Relaxed structures from a DFT study of atomic N adsorbed on Si-terminated IrSi(011) (axes b < a < c)

They can include metastable forms and reference structures, such as a clean host or a free molecule. Learned potentials proposed many of the starting structures, and made any amorphous part.

A slab (Ir48NSi48), relaxed in rev-vdW-DF2 with the first 48 atoms held:
97
Lattice="13.176 0 0 -5.5698 11.9409 0 0 0 22.5" pbc="T T F"
Si 6.923 2.416 6
Si -0.296 2.818 6
Si 2.237 5.401 6
Si 8.194 5.803 6
Si -2.449 8.386 6
Si 3.507 8.788 6
Si 6.04 11.371 6
Si -1.179 11.774 6
Ir 0.398 0.6 6.788
Ir 4.62 2.107 6.788
Ir 8.888 3.585 6.788
Ir -0.066 5.092 6.788
Ir 4.201 6.571 6.788
Ir 8.423 8.078 6.788
Ir -0.485 9.556 6.788
Ir 3.737 11.063 6.788
Ir 6.696 0.194 7.05
Ir 10.963 1.672 7.05
Ir 2.009 3.179 7.05
Ir 6.277 4.657 7.05
Ir -2.677 6.164 7.05
Ir 1.59 7.643 7.05
Ir 5.812 9.15 7.05
Ir -3.096 10.628 7.05
Si 2.703 0.961 7.837
Si 8.66 1.364 7.837
Si 11.193 3.947 7.837
Si 3.973 4.349 7.837
Si 6.506 6.932 7.837
Si -0.713 7.334 7.837
Si 1.82 9.917 7.837
Si 7.777 10.319 7.837
Si 12.434 0.724 8.916
Si 5.215 1.126 8.916
Si 7.747 3.709 8.916
Si 0.528 4.111 8.916
Si 3.061 6.694 8.916
Si 9.018 7.096 8.916
Si -1.625 9.68 8.916
Si 4.331 10.082 8.916
Ir 10.131 0.415 9.704
Ir 1.222 1.894 9.704
Ir 5.444 3.401 9.704
Ir 9.712 4.879 9.704
Ir 0.758 6.386 9.704
Ir 5.025 7.864 9.704
Ir -3.929 9.371 9.704
Ir 0.339 10.849 9.704
Ir 7.531 1.5 9.943
Ir -1.374 2.988 9.927
Ir 2.839 4.49 9.917
Ir 7.117 5.966 9.914
Ir -1.841 7.49 9.94
Ir 2.428 8.947 9.92
Ir 6.639 10.458 9.913
Ir -2.264 11.934 9.911
Si 3.513 2.273 10.747
Si 4.829 5.633 10.732
Si 0.147 8.636 10.746
Si -4.566 11.616 10.742
Si 9.518 2.649 10.751
Si -1.181 5.267 10.755
Si 7.307 8.246 10.751
Si 2.632 11.219 10.788
Si 3.962 8.101 11.835
Si -0.772 11.095 11.828
Si 0.108 2.158 11.892
Si 6.142 2.488 11.88
Si 8.599 5.135 11.887
Si 1.446 5.491 11.881
Si -3.27 8.465 11.88
Si 5.242 11.479 11.887
Ir 6.825 0.259 12.637
Ir 10.981 1.855 12.627
Ir 2.172 3.281 12.6
Ir 6.29 4.84 12.588
Ir -2.539 6.262 12.615
Ir 1.625 7.853 12.617
Ir 5.96 9.265 12.609
Ir -3.083 10.81 12.567
Ir 4.2 1.346 12.809
Ir 8.371 2.877 12.791
Ir -0.483 4.356 12.816
Ir 3.691 5.873 12.78
Ir 7.985 7.329 12.82
Ir -1.02 8.857 12.778
Ir 7.491 11.847 12.809
Ir 3.318 10.276 12.859
Si 9.09 0.637 13.449
Si 1.862 1.064 13.409
Si 4.422 3.631 13.422
Si 10.339 4.045 13.419
Si -0.295 6.646 13.418
Si 5.654 7.038 13.43
Si 8.214 9.613 13.433
Si 0.604 10.244 13.804
N 2.02 9.233 14.025

A slab (Ir48NSi48), relaxed in rev-vdW-DF2 with the first 48 atoms held:
97
Lattice="13.176 0 0 -5.5698 11.9409 0 0 0 22.5" pbc="T T F"
Si 6.923 2.416 6
Si -0.296 2.818 6
Si 2.237 5.401 6
Si 8.194 5.803 6
Si -2.449 8.386 6
Si 3.507 8.788 6
Si 6.04 11.371 6
Si -1.179 11.774 6
Ir 0.398 0.6 6.788
Ir 4.62 2.107 6.788
Ir 8.888 3.585 6.788
Ir -0.066 5.092 6.788
Ir 4.201 6.571 6.788
Ir 8.423 8.078 6.788
Ir -0.485 9.556 6.788
Ir 3.737 11.063 6.788
Ir 6.696 0.194 7.05
Ir 10.963 1.672 7.05
Ir 2.009 3.179 7.05
Ir 6.277 4.657 7.05
Ir -2.677 6.164 7.05
Ir 1.59 7.643 7.05
Ir 5.812 9.15 7.05
Ir -3.096 10.628 7.05
Si 2.703 0.961 7.837
Si 8.66 1.364 7.837
Si 11.193 3.947 7.837
Si 3.973 4.349 7.837
Si 6.506 6.932 7.837
Si -0.713 7.334 7.837
Si 1.82 9.917 7.837
Si 7.777 10.319 7.837
Si 12.434 0.724 8.916
Si 5.215 1.126 8.916
Si 7.747 3.709 8.916
Si 0.528 4.111 8.916
Si 3.061 6.694 8.916
Si 9.018 7.096 8.916
Si -1.625 9.68 8.916
Si 4.331 10.082 8.916
Ir 10.131 0.415 9.704
Ir 1.222 1.894 9.704
Ir 5.444 3.401 9.704
Ir 9.712 4.879 9.704
Ir 0.758 6.386 9.704
Ir 5.025 7.864 9.704
Ir -3.929 9.371 9.704
Ir 0.339 10.849 9.704
Ir 7.509 1.497 9.893
Ir 11.795 2.957 9.884
Ir 2.829 4.48 9.903
Ir 7.111 5.961 9.919
Ir -1.852 7.46 9.907
Ir 6.621 10.458 9.866
Ir -2.274 11.922 9.902
Ir 2.443 8.977 9.963
Si 3.5 2.261 10.714
Si 9.498 2.62 10.684
Si -1.177 5.237 10.717
Si 4.812 5.624 10.728
Si 7.293 8.264 10.717
Si 0.122 8.615 10.716
Si -4.597 11.593 10.695
Si 2.725 11.248 10.753
Si 6.079 2.441 11.845
Si 3.899 8.012 11.847
Si -0.846 11.007 11.845
Si 0.077 2.058 11.856
Si 8.567 5.081 11.87
Si 1.422 5.41 11.871
Si -3.263 8.38 11.855
Ir 10.927 1.699 12.429
Ir 6.779 0.181 12.461
Ir 1.543 7.72 12.531
Ir -3.128 10.74 12.505
Ir 2.138 3.21 12.559
Ir 6.258 4.772 12.566
Ir -2.552 6.165 12.551
Ir 8.315 2.83 12.734
Ir 5.885 9.172 12.651
Ir 4.158 1.275 12.754
Ir -0.522 4.241 12.756
Ir 3.664 5.809 12.788
Ir 7.948 7.258 12.753
Ir -1.045 8.775 12.768
Ir 3.197 10.099 12.768
Ir 7.514 11.788 12.838
Si 5.283 11.377 13.33
Si 1.857 0.999 13.411
Si 4.388 3.555 13.406
Si 10.339 3.894 13.356
Si -0.305 6.525 13.4
Si 5.636 6.954 13.438
Si 8.21 9.514 13.37
Si 0.898 9.949 13.422
Si 8.778 0.723 13.571
N 3.915 11.325 14.411
